Relaxed structures: Ag(111) on Ti-ended Ti2AlC(0001) (211 MAX structure)

The metal film is strained to fit the substrate, and the learned potential PET-MAD placed it. DFT then relaxed the substrate's upper half and the film's two nearest planes, with the rest of the film rigid.

The substrate's slab alone (16 Al, 16 C and 32 Ti atoms), relaxed in r2SCAN+rVV10:
64
Lattice="-1.5247 -7.9226 0 7.6235 -2.6409 0 0 0 31.9718" pbc="T T F"
Al 3.049 -8.803 5.5
Al 6.098 -8.803 5.5
Al 1.524 -6.162 5.5
Al 4.574 -6.162 5.5
Al 0 -3.521 5.5
Al 3.049 -3.521 5.5
Al 6.098 -3.521 5.5
Al 1.524 -0.88 5.5
Ti 4.574 -9.683 7.73
Ti -0.001 -7.043 7.73
Ti 3.049 -7.043 7.73
Ti 6.098 -7.043 7.73
Ti 1.524 -4.402 7.73
Ti 4.574 -4.402 7.73
Ti -0.001 -1.761 7.73
Ti 3.049 -1.761 7.73
C 1.524 -7.923 8.892
C 4.574 -7.923 8.892
C 0 -5.282 8.892
C 3.049 -5.282 8.892
C 6.098 -5.282 8.892
C 1.524 -2.641 8.892
C 4.574 -2.641 8.892
C 0 0 8.892
Ti 3.049 -8.803 10.03
Ti 6.099 -8.803 10.03
Ti 1.525 -6.162 10.03
Ti 4.574 -6.162 10.03
Ti 0 -3.521 10.03
Ti 3.049 -3.521 10.03
Ti 6.099 -3.521 10.03
Ti 1.525 -0.88 10.03
Al 4.574 -9.683 12.305
Al 0 -7.042 12.305
Al 3.049 -7.042 12.305
Al 6.099 -7.042 12.305
Al 1.525 -4.401 12.305
Al 4.574 -4.401 12.305
Al 0 -1.761 12.305
Al 3.049 -1.761 12.305
Ti 3.049 -8.802 14.572
Ti 6.098 -8.802 14.572
Ti 1.524 -6.161 14.572
Ti 4.573 -6.161 14.572
Ti -0.001 -3.52 14.572
Ti 3.049 -3.52 14.572
Ti 6.098 -3.52 14.572
Ti 1.524 -0.88 14.572
C 1.524 -7.922 15.747
C 4.574 -7.922 15.747
C -0.001 -5.281 15.747
C 3.049 -5.281 15.747
C 6.098 -5.281 15.747
C 1.524 -2.641 15.747
C 4.574 -2.641 15.747
C -0.001 0 15.747
Ti 4.574 -9.683 16.864
Ti -0.001 -7.042 16.864
Ti 3.049 -7.042 16.864
Ti 6.098 -7.042 16.864
Ti 1.524 -4.401 16.864
Ti 4.574 -4.401 16.864
Ti -0.001 -1.761 16.864
Ti 3.049 -1.761 16.864

The strained film alone (36 Ag atoms), relaxed in r2SCAN+rVV10:
36
Lattice="-1.5247 -7.9226 0 7.6235 -2.6409 0 0 0 31.9718" pbc="T T F"
Ag 4.966 -9.291 19.207
Ag 2.425 -8.411 19.207
Ag -0.116 -7.531 19.207
Ag 4.628 -6.357 19.207
Ag 2.086 -5.477 19.207
Ag -0.455 -4.596 19.207
Ag 6.83 -4.303 19.207
Ag 4.289 -3.423 19.207
Ag 1.748 -2.542 19.207
Ag 4.026 -7.867 21.546
Ag 1.485 -6.987 21.546
Ag -1.057 -6.106 21.546
Ag 6.228 -5.813 21.546
Ag 3.687 -4.933 21.546
Ag 1.146 -4.052 21.546
Ag 5.889 -2.879 21.546
Ag 3.348 -1.998 21.546
Ag 0.807 -1.118 21.546
Ag 5.984 -10.24 23.863
Ag 3.443 -9.359 23.863
Ag 0.902 -8.479 23.863
Ag 5.645 -7.305 23.863
Ag 3.104 -6.425 23.863
Ag 0.563 -5.545 23.863
Ag 5.307 -4.371 23.863
Ag 2.765 -3.491 23.863
Ag 0.224 -2.61 23.863
Ag 5.024 -8.968 26.216
Ag 2.483 -8.088 26.216
Ag -0.058 -7.208 26.216
Ag 4.685 -6.034 26.216
Ag 2.144 -5.154 26.216
Ag -0.397 -4.273 26.216
Ag 6.888 -3.98 26.216
Ag 4.347 -3.099 26.216
Ag 1.805 -2.219 26.216
